Relaxed point defects in LiNdSe2 (R-3m)

Each is one defect in a periodic cell, named by the atoms that it adds and removes. Nearby atoms may have rearranged, and its site needn't be the most stable one. Unless it was free, the lattice is the bulk crystal's, which may come from another functional.

As in place of one Se atom (AsLi12Nd12Se23, charge +3), loosely relaxed in r2SCAN+rVV10:
48
Lattice="-8.3588 2.413 -6.4807 -2.0897 -8.4454 -6.4807 -10.4485 1.2065 6.4807" pbc="T T T"
Nd -10.442 -3.466 -9.909
Se -12.496 -2.419 -8.089
Se -6.301 -6.085 -8.033
Se -8.425 -2.437 -8.042
As -10.471 -6.799 -6.533
Li -16.673 -4.782 -6.53
Li -10.413 -1.19 -6.503
Li -12.609 -4.464 -6.336
Li -8.322 -4.473 -6.293
Se -8.517 -7.158 -5.063
Se -6.249 -3.585 -4.961
Se -12.607 0.022 -4.997
Se -4.197 -7.233 -4.919
Se -18.845 -3.65 -4.902
Se -14.653 -3.604 -4.943
Se -10.474 -3.507 -4.9
Se -8.359 0.079 -4.924
Nd -10.597 1.144 -3.394
Nd -6.136 1.127 -3.383
Nd -8.353 -2.369 -3.297
Nd -4.132 -2.398 -3.277
Nd -14.609 -5.967 -3.215
Nd -6.248 -5.964 -3.231
Nd -16.753 -2.459 -3.208
Nd -12.582 -2.392 -3.237
Nd -14.683 1.193 -3.221
Nd -10.436 -5.899 -3.134
Se -14.663 -1.179 -1.553
Se -10.483 -1.176 -1.605
Se -6.209 -1.216 -1.618
Se -2.042 -1.167 -1.598
Se -12.521 2.434 -1.625
Se -16.7 2.475 -1.554
Se -12.567 -4.769 -1.511
Se -8.326 -4.756 -1.532
Li -8.343 -0.846 -0.255
Li -4.115 -0.056 -0.167
Li -12.571 -0.03 -0.207
Li -12.538 -7.215 0.011
Li -6.297 -3.662 -0.027
Li -14.681 -3.591 -0.044
Li -10.447 -3.583 -0.042
Li -16.681 0.003 -0.03
Se -10.302 1.236 1.437
Se -12.479 -2.344 1.5
Se -14.545 1.224 1.495
Se -8.375 -2.48 1.591
Nd -10.403 -1.219 3.304

As in place of one Se atom (AsLi12Nd12Se23, atomic moments summing to 0.5 μB), loosely relaxed in r2SCAN+rVV10:
48
Lattice="-8.3588 2.413 -6.4807 -2.0897 -8.4454 -6.4807 -10.4485 1.2065 6.4807" pbc="T T T"
Li -10.449 -6.027 -12.951
Nd -10.45 -3.575 -9.676
As -10.444 -6.02 -7.971
Se -6.215 -6.03 -8.02
Se -12.572 -2.384 -8.022
Se -8.33 -2.363 -8.021
Li -12.602 -4.777 -6.571
Li -8.337 -4.799 -6.565
Li -16.753 -4.827 -6.495
Li -10.44 -1.163 -6.484
Se -8.36 -7.235 -4.971
Se -10.451 -3.608 -4.972
Se -4.159 -7.244 -4.895
Se -18.837 -3.63 -4.884
Se -14.66 -3.611 -4.94
Se -6.263 -3.609 -4.941
Se -12.532 0.007 -4.95
Se -8.361 0.03 -4.895
Nd -14.618 -6.026 -3.272
Nd -10.444 -6.019 -3.279
Nd -6.282 -6.017 -3.256
Nd -12.549 -2.416 -3.272
Nd -8.36 -2.424 -3.258
Nd -4.17 -2.408 -3.257
Nd -14.635 1.203 -3.274
Nd -16.719 -2.41 -3.226
Nd -10.48 1.195 -3.202
Nd -6.243 1.195 -3.195
Se -12.528 -4.831 -1.574
Se -8.376 -4.831 -1.561
Se -14.616 -1.194 -1.559
Se -10.462 -1.243 -1.554
Se -2.075 -1.193 -1.574
Se -16.719 2.428 -1.578
Se -12.584 2.428 -1.555
Se -6.262 -1.242 -1.542
Li -8.347 -0.072 -0.091
Li -14.604 -3.632 -0.004
Li -10.463 -3.638 -0.012
Li -6.285 -3.618 -0.017
Li -16.724 0.037 -0.004
Li -12.547 0.002 -0.041
Li -4.148 0.007 0.003
Se -12.545 -2.418 1.544
Se -8.37 -2.437 1.539
Se -14.64 1.213 1.548
Se -10.439 1.216 1.489
Nd -10.448 -1.2 3.207
